Relaxed structures from a DFT study of interstitial H in amorphous In-Zn oxide (In:Zn = 2:1)

They can include metastable forms and reference structures, such as a clean host or a free molecule. Learned potentials proposed many of the starting structures, and made any amorphous part.

A periodic cell (HIn48O96Zn24, charge +1), relaxed in HSE06:
169
Lattice="13.0295 0 0 0 13.0295 0 0 0 13.0295" pbc="T T T"
O 0.431 11.783 0.118
O 0.255 2.205 0.211
In 8.957 6.328 0.151
O 10.929 5.415 0.303
O 9.363 2.757 0.418
O 6.847 6.275 0.566
O 0.38 6.76 0.579
Zn 1.747 5.32 0.733
In 2.188 2.218 0.819
O 10.142 7.997 0.833
O 3.264 6.616 0.916
O 8.11 9.755 0.957
In 12.314 10.34 1.032
In 7.954 1.385 1.12
O 4.261 1.947 1.054
O 5.353 10.196 1.109
Zn 2.098 11.85 1.136
In 6.499 8.327 1.239
In 12.467 0.512 1.278
Zn 4.816 0.055 1.359
In 1.781 8.256 1.405
In 10.702 3.777 1.641
In 6.988 4.433 1.554
O 6.766 12.614 1.604
In 11.698 6.875 1.787
O 1.537 0.549 1.985
O 2.291 3.981 1.978
O 8.916 5.078 2.182
O 12.806 8.793 2.286
O 2.31 10.226 2.296
O 11.665 11.818 2.275
O 11.511 2.014 2.403
O 6.699 2.491 2.437
Zn 9.291 9.025 2.486
Zn 4.702 2.89 2.685
In 3.933 6.393 2.847
O 5.371 4.802 2.879
O 11.875 5.039 2.854
In 4.429 10.313 2.947
O 8.791 0.651 3.016
O 7.847 7.79 2.967
O 4.168 12.419 3.027
O 5.107 8.118 3.054
O 2.047 7.248 3.3
In 7.703 11.859 3.385
O 10.577 7.686 3.503
Zn 2.643 0.426 3.616
O 9.254 10.551 3.82
Zn 2.282 3.875 3.89
O 3.345 2.258 3.974
In 9.059 6.237 3.953
Zn 11.005 11.451 4.029
In 10.458 1.595 4.092
O 6.285 10.453 4.1
Zn 1.792 10.725 4.175
In 7.305 1.838 4.348
In 12.302 8.559 4.375
O 8.95 2.992 4.55
In 6.626 8.37 4.574
O 3.591 5.467 4.736
In 12.161 4.674 4.84
O 3.677 10.441 4.95
O 1.551 12.518 4.956
O 11.267 0 5.101
In 5.597 4.997 5.08
O 7.233 6.276 5.159
In 1.755 6.544 5.229
O 7.058 12.957 5.154
O 0.992 9.358 5.309
O 5.847 2.969 5.376
O 1.228 4.431 5.413
O 12.69 6.74 5.352
Zn 5.334 11.612 5.431
O 11.52 2.854 5.496
O 11.344 10.042 5.515
O 10.247 5.508 5.596
Zn 0.022 0.546 5.685
Zn 4.115 2.065 5.691
Zn 9.35 9.957 5.831
O 4.27 0.15 6.116
O 7.882 8.754 6.179
In 9.657 3.507 6.445
In 3.149 9.181 6.442
Zn 2.512 12.418 6.701
H 4.99 0.311 6.773
O 1.112 1.719 6.784
O 5.029 8.302 6.799
In 11.312 6.692 7.131
O 2.394 7.325 7.052
In 12.947 10.23 7.075
Zn 10.687 12.654 7.076
O 9.353 1.12 7.187
O 7.836 4.158 7.167
O 5.518 5.403 7.215
In 1.878 3.615 7.349
In 7.6 6.198 7.349
O 9.206 11.304 7.29
In 7.622 12.849 7.271
Zn 6.539 9.469 7.386
O 5.904 11.348 7.401
O 12.621 12.316 7.381
O 3.851 2.81 7.487
O 2.059 10.595 7.462
In 6.058 3.303 7.69
O 6.102 1.209 7.797
O 12.827 5.386 7.862
O 12.282 8.405 7.876
O 9.444 6.838 8.014
In 4.219 6.704 8.148
O 10.308 3.77 8.362
Zn 1.165 6.611 8.537
O 2.627 0.034 8.64
In 0.639 0.81 8.626
Zn 4.218 1.183 8.576
O 2.721 5.218 8.698
Zn 9.994 1.871 8.844
In 12.17 3.854 9.095
O 7.112 9.648 9.227
O 1.167 3.071 9.309
O 11.912 1.671 9.364
In 9.053 10.757 9.405
Zn 2.053 10.901 9.358
O 7.63 12.51 9.443
O 6.984 6.485 9.545
In 5.69 11.455 9.579
O 0.226 10.447 9.716
O 6.242 3.178 9.79
O 4.236 7.852 9.87
O 10.662 12.1 9.901
In 12.193 8.63 10.023
O 10.071 9.044 10.04
In 9.292 6.913 10.06
O 0.966 7.484 10.209
O 4.999 0.424 10.255
In 6.95 1.314 10.359
O 3.588 11.048 10.409
O 9.031 1.919 10.506
In 2.645 4.106 10.525
O 11.342 6.742 10.57
In 6.339 8.304 10.617
O 0.901 0.241 10.736
Zn 2.59 8.112 10.894
In 6.69 4.804 10.963
In 3.052 0.117 11.095
O 11.657 3.776 11.148
In 12.4 11.715 11.165
In 9.551 0.06 11.387
In 12.596 1.868 11.381
O 8.743 5.152 11.364
O 4.507 4.865 11.455
O 5.988 10.584 11.455
Zn 9.682 3.453 11.602
O 3.085 2.276 11.652
O 8.259 7.832 11.689
O 8.833 11.135 11.704
O 1.35 4.821 11.927
In 12.494 5.681 11.882
O 11.674 9.888 12.167
O 11.378 0.355 12.341
O 7.595 0.455 12.279
In 9.629 9.325 12.258
Zn 4.783 2.949 12.427
O 5.319 8.146 12.418
In 4.15 10.186 12.392
Zn 4.551 6.424 12.542
O 2.419 9.061 12.566
O 6.586 3.486 12.718
In 7.143 11.351 12.982
O 3.596 12.27 12.96

A periodic cell (HIn48O96Zn24, charge +1), relaxed in r2SCAN:
169
Lattice="13.0295 0 0 0 13.0295 0 0 0 13.0295" pbc="T T T"
In 9.019 6.27 0.207
O 0.44 11.72 0.151
O 0.042 2.448 0.313
O 11.059 5.412 0.283
O 9.639 2.739 0.364
O 6.716 6.242 0.463
O 0.438 6.789 0.566
In 2.115 2.34 0.728
Zn 1.803 5.364 0.748
O 10.175 8.006 0.869
In 7.995 1.598 1.011
O 4.219 2.018 1.043
O 3.295 6.662 0.967
O 8.082 9.807 0.967
In 12.334 10.223 1.018
Zn 2.159 11.864 1.124
Zn 4.739 0.16 1.305
In 12.466 0.378 1.271
In 11.342 3.552 1.322
In 6.529 8.325 1.252
O 5.228 10.212 1.255
In 1.799 8.267 1.442
H 5.738 11.057 1.421
In 6.934 4.491 1.607
O 6.582 12.431 1.564
O 1.528 0.621 1.818
In 11.739 6.806 1.817
O 2.298 4.02 2.015
O 8.841 5.191 2.109
O 12.796 8.716 2.332
O 2.209 10.234 2.323
O 11.608 11.684 2.259
O 6.65 2.501 2.417
O 11.638 1.847 2.485
Zn 9.3 9.025 2.488
Zn 4.644 2.916 2.692
O 12.044 4.923 2.799
O 8.69 0.654 2.893
O 5.329 4.815 2.931
In 3.898 6.405 2.925
O 3.965 12.409 2.871
O 7.801 7.839 2.955
O 5.054 8.16 3.092
In 4.265 10.302 3.13
O 2.03 7.271 3.38
In 7.625 11.852 3.383
Zn 2.521 0.485 3.548
O 10.552 7.63 3.513
O 9.178 10.524 3.843
Zn 2.272 3.859 3.929
In 9.03 6.196 3.942
In 10.36 1.55 4.018
O 3.332 2.241 3.984
Zn 10.971 11.393 4.034
O 6.158 10.516 4.211
Zn 1.584 10.792 4.158
In 7.26 1.854 4.319
In 12.269 8.525 4.41
O 8.929 3.006 4.51
In 6.586 8.409 4.598
In 12.156 4.578 4.82
O 3.563 5.448 4.815
O 1.273 12.615 4.757
O 3.502 10.617 5.027
In 5.585 4.98 5.128
O 7.215 6.288 5.13
O 11.139 12.988 5.078
O 7.022 12.986 5.152
In 1.728 6.506 5.309
O 0.941 9.376 5.333
O 5.836 2.949 5.401
O 12.664 6.684 5.351
O 11.566 2.702 5.473
O 1.216 4.366 5.46
O 11.285 10.008 5.541
Zn 12.866 0.778 5.637
O 10.258 5.424 5.565
Zn 5.242 11.769 5.603
Zn 4.177 1.927 5.68
Zn 9.308 9.929 5.846
O 7.849 8.713 6.233
O 4.085 0.136 6.298
In 9.615 3.461 6.43
In 3.031 9.25 6.447
Zn 2.29 12.532 6.484
O 1.21 1.59 6.778
O 4.955 8.392 6.797
In 11.329 6.657 7.138
O 2.347 7.374 7.122
In 12.886 10.267 7.128
Zn 10.678 12.669 7.064
O 9.376 1.16 7.156
O 7.811 4.192 7.164
O 5.526 5.485 7.237
In 7.613 6.255 7.328
O 9.213 11.307 7.268
In 7.645 12.862 7.267
In 1.984 3.53 7.354
Zn 6.503 9.486 7.413
O 1.971 10.748 7.407
O 5.979 11.383 7.448
O 12.587 12.37 7.363
O 3.931 2.752 7.495
In 6.009 3.375 7.774
O 12.878 5.406 7.861
O 12.32 8.386 7.907
O 6.365 1.321 8.002
O 9.464 6.872 7.994
Zn 4.378 0.804 8.202
In 4.209 6.775 8.162
O 10.349 3.821 8.309
Zn 1.18 6.603 8.602
In 0.64 0.772 8.663
O 2.766 5.225 8.711
Zn 10.02 1.921 8.801
O 2.623 0.022 8.855
In 12.222 3.861 9.063
O 1.21 3.053 9.301
O 7.117 9.628 9.256
Zn 2.139 10.981 9.304
O 11.908 1.693 9.356
In 9.113 10.754 9.378
O 7.753 12.475 9.499
O 7.038 6.512 9.587
In 5.764 11.42 9.63
O 0.306 10.445 9.701
O 10.759 12.101 9.837
O 6.171 3.281 9.888
O 4.254 7.805 9.963
O 10.065 9.026 10.037
In 9.282 6.912 10.059
In 12.22 8.639 10.053
O 5.067 0.372 10.193
In 6.955 1.364 10.198
O 0.958 7.37 10.345
O 3.704 10.902 10.329
O 9.035 1.995 10.446
In 2.722 4.109 10.523
O 11.336 6.746 10.54
In 6.358 8.303 10.681
O 0.872 0.312 10.842
In 3.1 0.204 10.996
Zn 2.602 8.089 10.961
O 11.709 3.836 11.115
In 6.725 4.852 11.068
In 12.455 11.704 11.171
In 9.622 0.128 11.272
In 12.596 1.915 11.4
O 8.789 5.16 11.402
Zn 9.75 3.486 11.568
O 4.553 4.856 11.596
O 6.079 10.608 11.557
O 3.086 2.303 11.684
O 9.049 11.158 11.705
In 12.619 5.776 11.81
O 8.268 7.813 11.765
O 1.413 4.748 11.976
O 11.766 9.787 12.103
O 11.421 0.347 12.333
O 7.707 0.51 12.278
In 9.685 9.284 12.256
In 4.151 10.228 12.334
Zn 4.848 2.967 12.451
O 5.295 8.246 12.499
O 2.416 9.1 12.59
Zn 4.656 6.443 12.655
O 6.714 3.38 12.801
In 7.378 11.487 12.873
O 3.601 12.288 12.87

A periodic cell (HIn48O96Zn24, charge +1), relaxed in HSE06:
169
Lattice="13.0295 0 0 0 13.0295 0 0 0 13.0295" pbc="T T T"
In 9.017 6.271 0.204
O 0.456 11.724 0.17
O 0.054 2.481 0.295
O 11.062 5.408 0.286
O 9.661 2.763 0.369
O 6.725 6.27 0.482
O 0.432 6.785 0.576
In 2.115 2.338 0.734
Zn 1.808 5.366 0.739
O 10.16 7.991 0.861
In 8.037 1.638 1.026
O 4.222 2.012 1.035
O 3.31 6.65 0.978
O 8.077 9.795 0.955
In 12.358 10.233 1.028
In 6.533 8.333 1.237
Zn 2.187 11.87 1.158
Zn 4.738 0.142 1.271
In 12.47 0.375 1.27
In 11.372 3.557 1.315
O 5.208 10.18 1.26
In 1.8 8.247 1.437
H 5.724 11.016 1.426
In 6.929 4.517 1.61
O 6.55 12.38 1.588
O 1.505 0.646 1.811
In 11.726 6.807 1.807
O 2.286 4.01 2.006
O 8.822 5.213 2.116
O 12.783 8.711 2.325
O 2.201 10.185 2.325
O 11.618 11.689 2.25
O 6.674 2.517 2.415
O 11.626 1.844 2.459
Zn 9.289 9.026 2.479
Zn 4.66 2.914 2.682
O 12.029 4.931 2.801
O 3.853 12.357 2.769
O 8.685 0.663 2.887
O 5.332 4.82 2.932
In 3.911 6.416 2.932
O 7.794 7.845 2.956
O 5.059 8.156 3.123
In 4.254 10.284 3.13
O 2.033 7.244 3.376
In 7.608 11.869 3.391
Zn 2.502 0.499 3.536
O 10.55 7.623 3.507
O 9.154 10.546 3.828
Zn 2.296 3.859 3.93
In 9.027 6.208 3.942
In 10.375 1.563 4.006
O 3.35 2.233 3.982
Zn 10.949 11.407 4.013
O 6.138 10.532 4.204
Zn 1.596 10.771 4.152
In 7.275 1.861 4.313
In 12.264 8.514 4.396
O 8.943 2.982 4.527
In 6.608 8.431 4.58
In 12.151 4.597 4.817
O 3.576 5.444 4.806
O 1.28 12.601 4.75
O 3.502 10.584 5.029
In 5.595 4.987 5.13
O 7.223 6.292 5.146
O 7.028 13.004 5.15
O 11.136 13.002 5.063
In 1.73 6.491 5.296
O 0.921 9.372 5.327
O 5.85 2.96 5.38
O 12.667 6.686 5.352
O 11.568 2.726 5.45
O 1.223 4.363 5.471
O 11.279 10.009 5.499
Zn 12.877 0.746 5.638
O 10.256 5.435 5.565
Zn 5.246 11.741 5.63
Zn 4.213 1.911 5.672
Zn 9.301 9.953 5.841
O 7.827 8.754 6.215
O 4.083 0.122 6.294
In 9.631 3.458 6.428
In 3.018 9.246 6.468
Zn 2.29 12.518 6.476
O 1.206 1.564 6.798
O 4.918 8.408 6.868
Zn 10.664 12.668 7.04
In 11.321 6.68 7.133
O 2.346 7.358 7.094
In 12.872 10.268 7.077
O 9.369 1.147 7.171
O 7.815 4.163 7.156
O 5.534 5.475 7.24
In 2.002 3.496 7.348
In 7.623 6.206 7.346
O 9.21 11.307 7.289
In 7.644 12.857 7.272
Zn 6.495 9.48 7.436
O 1.947 10.739 7.406
O 12.574 12.355 7.362
O 3.945 2.742 7.48
O 5.992 11.39 7.465
In 6.017 3.36 7.771
O 12.827 5.437 7.893
O 12.255 8.44 7.889
O 6.368 1.315 7.998
O 9.46 6.849 8.005
Zn 4.378 0.789 8.2
In 4.205 6.763 8.154
O 10.36 3.782 8.299
Zn 1.194 6.576 8.592
In 0.63 0.751 8.672
O 2.773 5.208 8.694
Zn 10.026 1.899 8.818
O 2.614 0.017 8.885
In 12.225 3.849 9.05
O 1.213 3.072 9.278
O 7.1 9.63 9.286
Zn 2.135 10.984 9.309
O 11.927 1.693 9.364
In 9.118 10.778 9.403
O 7.739 12.469 9.506
O 7.059 6.492 9.588
In 5.76 11.409 9.65
O 0.312 10.46 9.761
O 6.212 3.267 9.877
O 10.754 12.115 9.889
O 4.268 7.733 9.975
In 12.222 8.664 10.034
O 10.066 9.052 10.036
In 9.294 6.932 10.065
O 5.061 0.371 10.189
In 6.961 1.345 10.18
O 0.96 7.419 10.289
O 3.73 10.823 10.29
O 9.036 1.968 10.465
In 2.71 4.126 10.518
O 11.332 6.804 10.594
In 6.357 8.27 10.664
O 0.866 0.328 10.849
Zn 2.603 8.099 10.942
In 3.094 0.242 10.998
O 11.719 3.843 11.096
In 6.738 4.837 11.056
In 12.458 11.711 11.201
In 9.627 0.126 11.323
In 12.591 1.92 11.402
O 8.789 5.167 11.406
Zn 9.752 3.492 11.563
O 4.566 4.858 11.579
O 6.068 10.664 11.59
O 3.068 2.329 11.688
O 9.041 11.161 11.726
In 12.602 5.782 11.816
O 8.281 7.814 11.75
O 1.417 4.818 11.941
O 11.744 9.819 12.139
O 7.734 0.514 12.337
In 9.685 9.284 12.254
In 4.154 10.229 12.318
O 11.434 0.364 12.353
Zn 4.842 2.997 12.463
O 5.322 8.25 12.475
O 2.449 9.075 12.598
Zn 4.665 6.45 12.653
O 6.712 3.421 12.812
O 3.583 12.286 12.827
In 7.382 11.492 12.896

A periodic cell (HIn48O96Zn24, charge -1), relaxed in r2SCAN:
169
Lattice="13.0295 0 0 0 13.0295 0 0 0 13.0295" pbc="T T T"
In 9.057 6.324 0.123
O 0.434 11.785 0.078
O 0.182 2.278 0.223
O 9.496 2.698 0.311
O 11.029 5.426 0.257
O 6.944 6.244 0.45
O 0.418 6.81 0.505
Zn 1.753 5.34 0.697
In 2.17 2.236 0.767
O 3.229 6.691 0.842
O 10.23 8.041 0.791
O 8.134 9.772 0.927
In 12.312 10.309 0.948
In 7.873 1.519 0.987
O 4.255 1.927 1.067
O 5.377 10.277 1.132
Zn 2.101 11.835 1.086
In 12.458 0.507 1.233
In 6.526 8.319 1.202
Zn 4.791 0.028 1.38
In 1.798 8.303 1.427
In 10.832 3.737 1.54
In 7.002 4.503 1.586
O 6.765 12.701 1.59
In 11.767 6.865 1.761
O 1.554 0.549 1.923
O 2.286 4.007 1.955
O 9.006 5.05 2.089
O 11.603 11.811 2.148
O 12.846 8.828 2.269
O 2.372 10.26 2.308
O 11.577 2.008 2.443
O 6.69 2.551 2.443
Zn 9.356 9.062 2.429
Zn 4.702 2.9 2.673
O 5.339 4.823 2.835
In 3.94 6.416 2.77
O 7.93 7.779 2.845
O 11.915 5.018 2.853
O 8.769 0.751 3.009
O 5.171 8.118 3.005
In 4.496 10.304 3.012
O 4.228 12.437 3.117
O 2.044 7.248 3.279
O 10.634 7.681 3.444
In 7.694 11.931 3.38
Zn 2.634 0.43 3.585
O 9.285 10.616 3.716
Zn 2.319 3.886 3.877
In 9.147 6.179 3.881
Zn 11.04 11.507 3.925
O 3.358 2.256 3.959
In 10.421 1.674 4.095
O 6.353 10.47 4.184
Zn 1.826 10.701 4.18
In 7.317 1.903 4.333
In 12.345 8.562 4.355
O 8.94 3.128 4.531
In 6.806 8.37 4.493
O 3.576 5.47 4.673
O 1.41 12.504 4.788
In 12.191 4.653 4.867
O 11.223 0.026 5.035
O 7.328 6.131 4.951
O 3.715 10.349 5.012
In 5.584 5.025 5.074
O 6.995 13.021 5.136
In 1.777 6.545 5.229
O 12.705 6.735 5.332
O 1.039 9.318 5.32
O 5.856 2.997 5.382
O 1.256 4.388 5.432
O 11.436 10.146 5.4
H 8.798 8.524 5.542
Zn 5.231 11.764 5.49
Zn 12.978 0.595 5.624
Zn 4.235 1.939 5.643
O 11.511 2.845 5.566
O 10.287 5.517 5.584
Zn 9.45 9.963 5.707
O 4.123 0.148 6.247
In 9.552 3.621 6.459
O 6.423 8.054 6.467
In 2.971 9.248 6.58
Zn 2.342 12.606 6.579
O 1.226 1.567 6.721
Zn 10.638 12.693 6.999
O 9.335 1.149 7.095
In 11.23 6.76 7.094
O 2.341 7.277 7.08
In 12.867 10.323 7.067
O 9.201 11.277 7.145
O 7.736 4.315 7.202
O 5.341 5.503 7.217
In 7.597 12.875 7.227
In 1.99 3.519 7.307
In 7.416 6.374 7.273
O 1.889 10.824 7.381
O 5.922 11.444 7.423
O 12.534 12.408 7.356
O 3.918 2.742 7.467
Zn 6.111 9.526 7.533
In 5.96 3.446 7.792
O 12.73 5.446 7.837
O 12.173 8.49 7.824
O 9.327 6.923 7.945
O 6.364 1.385 7.982
O 4.325 8.874 8.085
Zn 4.398 0.821 8.175
O 10.234 3.804 8.373
In 4.136 6.776 8.39
Zn 1.142 6.535 8.539
In 0.629 0.808 8.637
O 2.682 5.163 8.715
O 2.62 0.042 8.784
Zn 9.967 1.869 8.762
In 12.152 3.846 9.008
O 1.151 3.025 9.233
O 7.116 9.648 9.223
O 11.864 1.686 9.309
In 9.042 10.764 9.303
Zn 2.124 10.954 9.28
O 7.711 12.484 9.412
O 6.836 6.55 9.641
In 5.721 11.445 9.617
O 0.273 10.429 9.669
O 10.668 12.091 9.827
O 6.17 3.318 9.896
In 9.2 6.897 9.996
In 12.105 8.664 9.977
O 10.003 9.06 9.985
O 5.032 0.383 10.15
In 6.921 1.384 10.19
O 0.78 7.368 10.238
O 9.016 1.951 10.425
O 3.929 7.385 10.399
O 3.601 11.001 10.428
In 2.677 4.033 10.519
O 11.224 6.777 10.557
In 6.403 8.377 10.728
O 0.84 0.291 10.759
In 3.079 0.146 10.992
Zn 2.279 8.154 11.03
O 11.665 3.825 11.077
In 6.646 4.886 11.144
In 12.407 11.733 11.102
In 9.512 0.079 11.302
O 8.751 5.157 11.333
In 12.545 1.903 11.366
Zn 9.692 3.469 11.508
O 6.024 10.554 11.481
O 4.471 4.749 11.626
O 3.073 2.237 11.676
O 8.285 7.845 11.7
O 8.848 11.166 11.704
In 12.545 5.761 11.759
O 1.361 4.794 11.9
O 11.711 9.86 12.054
O 7.546 0.481 12.192
Zn 4.248 6.578 12.217
In 9.641 9.353 12.219
O 11.353 0.351 12.289
In 4.146 10.2 12.412
Zn 4.818 2.925 12.477
O 5.313 8.182 12.491
O 2.306 9.208 12.604
O 6.672 3.378 12.813
O 3.606 12.3 12.934
In 7.164 11.406 12.995

A periodic cell (HIn48O96Zn24, charge -1), relaxed in HSE06:
169
Lattice="13.0295 0 0 0 13.0295 0 0 0 13.0295" pbc="T T T"
In 9.036 6.342 0.138
O 0.383 11.807 0.139
O 0.171 2.262 0.216
O 10.972 5.408 0.301
O 9.383 2.753 0.382
O 0.387 6.801 0.532
O 6.984 6.321 0.584
Zn 1.736 5.346 0.698
In 2.138 2.248 0.767
O 3.227 6.679 0.802
O 10.196 8.038 0.802
O 4.224 1.961 1.016
O 8.101 9.766 0.975
In 12.273 10.335 1.01
In 7.951 1.398 1.103
O 5.329 10.231 1.113
Zn 2.09 11.871 1.081
In 6.495 8.326 1.207
Zn 4.79 0.069 1.32
In 12.417 0.521 1.253
In 1.779 8.294 1.403
In 10.739 3.765 1.617
In 6.997 4.48 1.553
O 6.754 12.633 1.636
In 11.74 6.858 1.772
O 1.51 0.577 1.928
O 2.28 4.007 1.952
O 8.956 5.041 2.185
O 11.509 11.826 2.176
O 12.829 8.832 2.28
O 2.33 10.259 2.272
O 11.483 2.002 2.432
O 6.698 2.512 2.412
Zn 9.327 9.047 2.451
Zn 4.688 2.892 2.644
In 3.935 6.386 2.729
O 5.344 4.803 2.831
O 11.927 5.011 2.852
O 7.897 7.815 2.94
O 8.771 0.662 3.045
O 5.117 8.115 3.008
In 4.44 10.36 2.966
O 4.146 12.463 3.008
O 2.064 7.228 3.236
O 10.613 7.669 3.417
In 7.689 11.86 3.438
Zn 2.595 0.449 3.581
Zn 2.298 3.895 3.882
In 9.062 6.245 3.91
O 9.215 10.495 3.9
O 3.344 2.266 3.956
Zn 10.959 11.486 3.969
In 10.429 1.658 4.141
Zn 1.786 10.686 4.145
O 6.258 10.478 4.164
In 7.283 1.853 4.326
In 12.281 8.572 4.362
In 6.658 8.398 4.482
O 8.911 3.016 4.582
O 3.567 5.487 4.661
O 1.421 12.484 4.809
In 12.157 4.705 4.874
O 7.157 6.28 5.021
O 3.677 10.419 4.957
O 11.227 0.025 5.063
In 5.548 4.995 5.074
O 6.981 12.989 5.149
In 1.764 6.575 5.197
O 5.838 2.978 5.348
O 12.708 6.746 5.29
O 1.071 9.263 5.282
O 1.242 4.414 5.445
O 11.531 10.217 5.384
O 10.209 5.516 5.528
Zn 5.216 11.752 5.53
Zn 4.21 1.935 5.642
O 11.489 2.901 5.558
Zn 12.993 0.526 5.654
H 10.209 8.198 5.946
Zn 9.415 9.728 5.892
O 4.116 0.151 6.272
O 7.633 8.574 6.306
In 9.561 3.657 6.446
In 3.031 9.215 6.476
Zn 2.352 12.553 6.598
O 1.209 1.559 6.742
In 11.137 6.935 7.012
In 12.948 10.273 7.008
Zn 10.655 12.572 7.003
O 9.351 1.011 7.138
O 7.715 4.341 7.082
O 2.296 7.316 7.072
O 5.412 5.545 7.2
O 9.201 11.182 7.218
In 7.604 12.835 7.243
In 1.976 3.513 7.288
In 7.468 6.411 7.252
O 4.774 8.45 7.262
Zn 6.394 9.513 7.436
O 1.976 10.724 7.406
O 5.931 11.412 7.433
O 12.582 12.34 7.388
O 3.928 2.776 7.453
In 6.005 3.432 7.754
O 12.541 5.529 7.846
O 12.322 8.496 7.9
O 6.382 1.374 7.967
O 9.336 6.74 8.063
Zn 4.402 0.845 8.175
In 4.082 6.721 8.305
O 10.172 3.688 8.368
Zn 0.996 6.62 8.454
In 0.608 0.822 8.65
O 2.612 5.183 8.659
O 2.591 0.039 8.793
Zn 9.962 1.781 8.777
In 12.078 3.869 8.979
O 1.09 3.075 9.186
O 11.868 1.69 9.332
O 7.08 9.66 9.254
Zn 2.088 11.017 9.308
In 9.05 10.775 9.358
O 7.691 12.472 9.441
O 6.831 6.56 9.638
In 5.727 11.441 9.625
O 6.216 3.307 9.842
O 0.331 10.427 9.852
O 10.665 12.099 9.897
In 12.124 8.689 10.03
O 10.018 9.072 9.979
O 5.027 0.394 10.135
In 9.224 6.89 10.063
In 6.927 1.374 10.181
O 0.767 7.349 10.235
O 3.951 7.593 10.207
O 3.652 10.96 10.361
O 9.002 1.916 10.456
In 2.579 4.077 10.475
In 6.399 8.368 10.717
O 0.835 0.317 10.776
O 11.192 6.897 10.773
Zn 2.252 8.231 10.935
In 3.077 0.189 10.979
O 11.62 3.841 11.059
In 6.616 4.902 11.052
In 12.403 11.759 11.168
In 9.498 0.067 11.355
In 12.516 1.926 11.37
O 8.715 5.168 11.364
Zn 9.635 3.459 11.542
O 4.392 4.84 11.451
O 6.023 10.579 11.504
O 3.034 2.284 11.632
O 8.271 7.864 11.701
O 8.841 11.149 11.741
In 12.5 5.741 11.806
O 1.305 4.782 11.91
Zn 4.188 6.635 12.119
O 11.675 9.906 12.124
In 9.647 9.337 12.225
O 11.326 0.393 12.321
O 7.561 0.479 12.265
Zn 4.736 3.019 12.42
O 5.308 8.163 12.45
In 4.141 10.204 12.375
O 2.337 9.179 12.582
O 6.541 3.559 12.747
O 3.576 12.305 12.882
In 7.159 11.385 13.017
